Relaxed structures from a DFT study of SiF4 adsorbed on Si-terminated NiSi2(111)

They can include metastable forms and reference structures, such as a clean host or a free molecule. Learned potentials proposed many of the starting structures, and made any amorphous part.

A slab (F4Ni36Si73), relaxed in rev-vdW-DF2 with the first 54 atoms held:
113
Lattice="11.5344 0 0 -5.7672 9.9891 0 0 0 30" pbc="T T F"
Si 0 2.22 6
Si 3.845 2.22 6
Si 7.69 2.22 6
Si -1.922 5.55 6
Si 1.922 5.55 6
Si 5.767 5.55 6
Si -3.845 8.879 6
Si 0 8.879 6
Si 3.845 8.879 6
Ni 1.922 1.11 6.785
Ni 5.767 1.11 6.785
Ni 9.612 1.11 6.785
Ni 0 4.44 6.785
Ni 3.845 4.44 6.785
Ni 7.69 4.44 6.785
Ni -1.922 7.769 6.785
Ni 1.922 7.769 6.785
Ni 5.767 7.769 6.785
Si 0 0 7.57
Si 3.845 0 7.57
Si 7.69 0 7.57
Si -1.922 3.33 7.57
Si 1.922 3.33 7.57
Si 5.767 3.33 7.57
Si -3.845 6.659 7.57
Si 0 6.659 7.57
Si 3.845 6.659 7.57
Si 1.922 1.11 9.139
Si 5.767 1.11 9.139
Si 9.612 1.11 9.139
Si 0 4.44 9.139
Si 3.845 4.44 9.139
Si 7.69 4.44 9.139
Si -1.922 7.769 9.139
Si 1.922 7.769 9.139
Si 5.767 7.769 9.139
Ni 0 0 9.924
Ni 3.845 0 9.924
Ni 7.69 0 9.924
Ni -1.922 3.33 9.924
Ni 1.922 3.33 9.924
Ni 5.767 3.33 9.924
Ni -3.845 6.659 9.924
Ni 0 6.659 9.924
Ni 3.845 6.659 9.924
Si 0 2.22 10.709
Si 3.845 2.22 10.709
Si 7.69 2.22 10.709
Si -1.922 5.55 10.709
Si 1.922 5.55 10.709
Si 5.767 5.55 10.709
Si -3.845 8.879 10.709
Si 0 8.879 10.709
Si 3.845 8.879 10.709
Si -1.889 3.31 12.271
Si 1.956 3.31 12.271
Si 5.801 3.31 12.271
Si -3.811 6.64 12.271
Si 0.034 6.64 12.271
Si 3.878 6.64 12.271
Si -5.733 9.97 12.271
Si -1.889 9.97 12.271
Si 1.956 9.97 12.271
Ni 0.037 2.199 13.065
Ni 3.881 2.199 13.065
Ni 7.726 2.199 13.064
Ni -1.886 5.528 13.064
Ni 1.959 5.528 13.064
Ni 5.804 5.528 13.064
Ni -3.809 8.859 13.065
Ni 0.036 8.858 13.064
Ni 3.881 8.858 13.064
Si 1.961 1.087 13.853
Si 5.806 1.088 13.851
Si 9.651 1.088 13.851
Si 0.039 4.417 13.851
Si 3.883 4.417 13.851
Si 7.728 4.417 13.851
Si -1.884 7.747 13.851
Si 1.961 7.747 13.85
Si 5.806 7.747 13.851
Si 0.055 2.188 15.444
Si 3.898 2.188 15.444
Si 7.744 2.189 15.442
Si -1.869 5.517 15.442
Si 1.977 5.517 15.443
Si 5.822 5.517 15.443
Si -3.791 8.848 15.444
Si 0.054 8.848 15.443
Si 3.9 8.848 15.443
Ni 1.977 1.078 16.161
Ni 5.821 1.079 16.157
Ni 9.667 1.079 16.157
Ni 0.054 4.407 16.157
Ni 3.899 4.408 16.157
Ni 7.744 4.408 16.159
Ni -1.868 7.738 16.157
Ni 1.977 7.738 16.158
Ni 5.822 7.738 16.157
Si -1.868 3.298 16.884
Si 1.977 3.299 16.886
Si 5.821 3.298 16.884
Si -3.79 6.628 16.884
Si 0.053 6.627 16.876
Si 3.901 6.627 16.877
Si -5.714 9.957 16.886
Si -1.867 9.957 16.886
Si 1.977 9.959 16.877
F 1.947 6.258 19.987
F 0.669 8.496 19.98
F 3.246 8.483 19.991
Si 1.952 7.746 20.502
F 1.945 7.747 22.076

A slab (F4Ni36Si73), relaxed in rev-vdW-DF2 with the first 54 atoms held:
113
Lattice="11.5344 0 0 -5.7672 9.9891 0 0 0 30" pbc="T T F"
Si 0 2.22 6
Si 3.845 2.22 6
Si 7.69 2.22 6
Si -1.922 5.55 6
Si 1.922 5.55 6
Si 5.767 5.55 6
Si -3.845 8.879 6
Si 0 8.879 6
Si 3.845 8.879 6
Ni 1.922 1.11 6.785
Ni 5.767 1.11 6.785
Ni 9.612 1.11 6.785
Ni 0 4.44 6.785
Ni 3.845 4.44 6.785
Ni 7.69 4.44 6.785
Ni -1.922 7.769 6.785
Ni 1.922 7.769 6.785
Ni 5.767 7.769 6.785
Si 0 0 7.57
Si 3.845 0 7.57
Si 7.69 0 7.57
Si -1.922 3.33 7.57
Si 1.922 3.33 7.57
Si 5.767 3.33 7.57
Si -3.845 6.659 7.57
Si 0 6.659 7.57
Si 3.845 6.659 7.57
Si 1.922 1.11 9.139
Si 5.767 1.11 9.139
Si 9.612 1.11 9.139
Si 0 4.44 9.139
Si 3.845 4.44 9.139
Si 7.69 4.44 9.139
Si -1.922 7.769 9.139
Si 1.922 7.769 9.139
Si 5.767 7.769 9.139
Ni 0 0 9.924
Ni 3.845 0 9.924
Ni 7.69 0 9.924
Ni -1.922 3.33 9.924
Ni 1.922 3.33 9.924
Ni 5.767 3.33 9.924
Ni -3.845 6.659 9.924
Ni 0 6.659 9.924
Ni 3.845 6.659 9.924
Si 0 2.22 10.709
Si 3.845 2.22 10.709
Si 7.69 2.22 10.709
Si -1.922 5.55 10.709
Si 1.922 5.55 10.709
Si 5.767 5.55 10.709
Si -3.845 8.879 10.709
Si 0 8.879 10.709
Si 3.845 8.879 10.709
Si -1.888 3.31 12.271
Si 1.957 3.31 12.271
Si 5.802 3.31 12.271
Si -3.81 6.64 12.271
Si 0.034 6.64 12.271
Si 3.879 6.639 12.271
Si -5.733 9.969 12.271
Si -1.888 9.969 12.271
Si 1.957 9.969 12.271
Ni 0.037 2.198 13.064
Ni 3.882 2.198 13.064
Ni 7.727 2.198 13.064
Ni -1.885 5.528 13.065
Ni 1.96 5.528 13.064
Ni 5.805 5.528 13.064
Ni -3.807 8.857 13.065
Ni 0.037 8.857 13.065
Ni 3.882 8.858 13.064
Si 1.962 1.087 13.851
Si 5.807 1.087 13.851
Si 9.652 1.087 13.851
Si 0.039 4.417 13.851
Si 3.884 4.417 13.85
Si 7.73 4.417 13.85
Si -1.883 7.746 13.853
Si 1.962 7.747 13.851
Si 5.807 7.747 13.851
Si 0.055 2.187 15.443
Si 3.901 2.187 15.443
Si 7.747 2.187 15.442
Si -1.866 5.518 15.444
Si 1.978 5.518 15.443
Si 5.824 5.518 15.443
Si -3.788 8.847 15.444
Si 0.056 8.846 15.444
Si 3.901 8.848 15.443
Ni 1.979 1.077 16.158
Ni 5.824 1.077 16.157
Ni 9.668 1.077 16.159
Ni 0.056 4.407 16.158
Ni 3.901 4.407 16.158
Ni 7.747 4.407 16.157
Ni -1.866 7.737 16.161
Ni 1.978 7.737 16.157
Ni 5.824 7.737 16.158
Si -1.866 3.298 16.884
Si 1.977 3.297 16.878
Si 5.825 3.296 16.876
Si -3.789 6.626 16.886
Si 0.057 6.627 16.886
Si 3.901 6.629 16.877
Si -5.711 9.957 16.884
Si -1.866 9.958 16.886
Si 1.978 9.957 16.884
F 3.934 2.912 19.984
F 2.639 5.14 19.998
F 5.216 5.147 19.977
Si 3.934 4.399 20.502
F 3.948 4.396 22.076

A slab (F4Ni36Si73), relaxed in rev-vdW-DF2 with the first 54 atoms held:
113
Lattice="11.5344 0 0 -5.7672 9.9891 0 0 0 30" pbc="T T F"
Si 0 2.22 6
Si 3.845 2.22 6
Si 7.69 2.22 6
Si -1.922 5.55 6
Si 1.922 5.55 6
Si 5.767 5.55 6
Si -3.845 8.879 6
Si 0 8.879 6
Si 3.845 8.879 6
Ni 1.922 1.11 6.785
Ni 5.767 1.11 6.785
Ni 9.612 1.11 6.785
Ni 0 4.44 6.785
Ni 3.845 4.44 6.785
Ni 7.69 4.44 6.785
Ni -1.922 7.769 6.785
Ni 1.922 7.769 6.785
Ni 5.767 7.769 6.785
Si 0 0 7.57
Si 3.845 0 7.57
Si 7.69 0 7.57
Si -1.922 3.33 7.57
Si 1.922 3.33 7.57
Si 5.767 3.33 7.57
Si -3.845 6.659 7.57
Si 0 6.659 7.57
Si 3.845 6.659 7.57
Si 1.922 1.11 9.139
Si 5.767 1.11 9.139
Si 9.612 1.11 9.139
Si 0 4.44 9.139
Si 3.845 4.44 9.139
Si 7.69 4.44 9.139
Si -1.922 7.769 9.139
Si 1.922 7.769 9.139
Si 5.767 7.769 9.139
Ni 0 0 9.924
Ni 3.845 0 9.924
Ni 7.69 0 9.924
Ni -1.922 3.33 9.924
Ni 1.922 3.33 9.924
Ni 5.767 3.33 9.924
Ni -3.845 6.659 9.924
Ni 0 6.659 9.924
Ni 3.845 6.659 9.924
Si 0 2.22 10.709
Si 3.845 2.22 10.709
Si 7.69 2.22 10.709
Si -1.922 5.55 10.709
Si 1.922 5.55 10.709
Si 5.767 5.55 10.709
Si -3.845 8.879 10.709
Si 0 8.879 10.709
Si 3.845 8.879 10.709
Si -1.888 3.31 12.271
Si 1.957 3.31 12.271
Si 5.801 3.31 12.271
Si -3.811 6.639 12.271
Si 0.035 6.64 12.271
Si 3.879 6.639 12.271
Si -5.733 9.969 12.271
Si -1.888 9.97 12.271
Si 1.957 9.969 12.271
Ni 0.038 2.199 13.064
Ni 3.882 2.199 13.065
Ni 7.726 2.199 13.064
Ni -1.885 5.528 13.064
Ni 1.96 5.528 13.065
Ni 5.804 5.528 13.065
Ni -3.808 8.858 13.064
Ni 0.037 8.858 13.064
Ni 3.882 8.858 13.064
Si 1.962 1.087 13.851
Si 5.807 1.087 13.851
Si 9.652 1.087 13.85
Si 0.04 4.417 13.851
Si 3.884 4.417 13.853
Si 7.729 4.417 13.851
Si -1.883 7.746 13.851
Si 1.962 7.746 13.851
Si 5.807 7.746 13.851
Si 0.057 2.188 15.443
Si 3.901 2.188 15.444
Si 7.745 2.188 15.443
Si -1.866 5.518 15.443
Si 1.979 5.517 15.444
Si 5.823 5.517 15.444
Si -3.788 8.847 15.442
Si 0.055 8.847 15.443
Si 3.901 8.846 15.443
Ni 1.979 1.078 16.158
Ni 5.823 1.078 16.158
Ni 9.668 1.078 16.158
Ni 0.056 4.408 16.158
Ni 3.901 4.407 16.16
Ni 7.746 4.408 16.158
Ni -1.866 7.737 16.159
Ni 1.978 7.737 16.158
Ni 5.824 7.737 16.157
Si -1.866 3.299 16.877
Si 1.978 3.297 16.885
Si 5.824 3.297 16.886
Si -3.789 6.627 16.884
Si 0.056 6.627 16.884
Si 3.901 6.628 16.886
Si -5.71 9.956 16.876
Si -1.866 9.957 16.884
Si 1.977 9.956 16.877
F -0.56 1.814 19.982
F 8.397 1.817 20.003
F 3.916 9.573 19.987
Si 9.689 1.07 20.506
F 9.704 1.065 22.08

A slab (F4Ni36Si73), relaxed in rev-vdW-DF2 with the first 54 atoms held:
113
Lattice="11.5344 0 0 -5.7672 9.9891 0 0 0 30" pbc="T T F"
Si 0 2.22 6
Si 3.845 2.22 6
Si 7.69 2.22 6
Si -1.922 5.55 6
Si 1.922 5.55 6
Si 5.767 5.55 6
Si -3.845 8.879 6
Si 0 8.879 6
Si 3.845 8.879 6
Ni 1.922 1.11 6.785
Ni 5.767 1.11 6.785
Ni 9.612 1.11 6.785
Ni 0 4.44 6.785
Ni 3.845 4.44 6.785
Ni 7.69 4.44 6.785
Ni -1.922 7.769 6.785
Ni 1.922 7.769 6.785
Ni 5.767 7.769 6.785
Si 0 0 7.57
Si 3.845 0 7.57
Si 7.69 0 7.57
Si -1.922 3.33 7.57
Si 1.922 3.33 7.57
Si 5.767 3.33 7.57
Si -3.845 6.659 7.57
Si 0 6.659 7.57
Si 3.845 6.659 7.57
Si 1.922 1.11 9.139
Si 5.767 1.11 9.139
Si 9.612 1.11 9.139
Si 0 4.44 9.139
Si 3.845 4.44 9.139
Si 7.69 4.44 9.139
Si -1.922 7.769 9.139
Si 1.922 7.769 9.139
Si 5.767 7.769 9.139
Ni 0 0 9.924
Ni 3.845 0 9.924
Ni 7.69 0 9.924
Ni -1.922 3.33 9.924
Ni 1.922 3.33 9.924
Ni 5.767 3.33 9.924
Ni -3.845 6.659 9.924
Ni 0 6.659 9.924
Ni 3.845 6.659 9.924
Si 0 2.22 10.709
Si 3.845 2.22 10.709
Si 7.69 2.22 10.709
Si -1.922 5.55 10.709
Si 1.922 5.55 10.709
Si 5.767 5.55 10.709
Si -3.845 8.879 10.709
Si 0 8.879 10.709
Si 3.845 8.879 10.709
Si -1.888 3.31 12.271
Si 1.957 3.31 12.271
Si 5.801 3.31 12.271
Si -3.811 6.64 12.271
Si 0.034 6.64 12.271
Si 3.879 6.64 12.271
Si -5.733 9.969 12.271
Si -1.888 9.97 12.271
Si 1.956 9.969 12.271
Ni 0.037 2.199 13.064
Ni 3.882 2.198 13.065
Ni 7.726 2.198 13.065
Ni -1.885 5.528 13.064
Ni 1.959 5.528 13.065
Ni 5.804 5.528 13.064
Ni -3.808 8.858 13.064
Ni 0.037 8.858 13.065
Ni 3.881 8.858 13.064
Si 1.962 1.087 13.851
Si 5.806 1.087 13.853
Si 9.651 1.087 13.851
Si 0.039 4.417 13.851
Si 3.884 4.417 13.851
Si 7.729 4.417 13.85
Si -1.883 7.747 13.85
Si 1.961 7.747 13.851
Si 5.806 7.747 13.85
Si 0.056 2.189 15.443
Si 3.901 2.188 15.444
Si 7.745 2.187 15.444
Si -1.866 5.517 15.442
Si 1.977 5.517 15.443
Si 5.823 5.517 15.443
Si -3.788 8.848 15.443
Si 0.056 8.848 15.444
Si 3.9 8.848 15.443
Ni 1.978 1.078 16.157
Ni 5.823 1.078 16.161
Ni 9.668 1.078 16.158
Ni 0.056 4.407 16.159
Ni 3.9 4.407 16.158
Ni 7.746 4.407 16.157
Ni -1.866 7.737 16.157
Ni 1.978 7.737 16.157
Ni 5.823 7.737 16.158
Si -1.867 3.297 16.883
Si 1.978 3.297 16.884
Si 5.823 3.299 16.885
Si -3.787 6.626 16.875
Si 0.056 6.628 16.883
Si 3.899 6.627 16.877
Si -5.712 9.959 16.877
Si -1.868 9.956 16.885
Si 1.979 9.957 16.886
F 5.862 6.229 19.978
F -4.389 8.464 19.978
F 4.569 8.458 20.006
Si 5.865 7.714 20.503
F 5.883 7.703 22.077
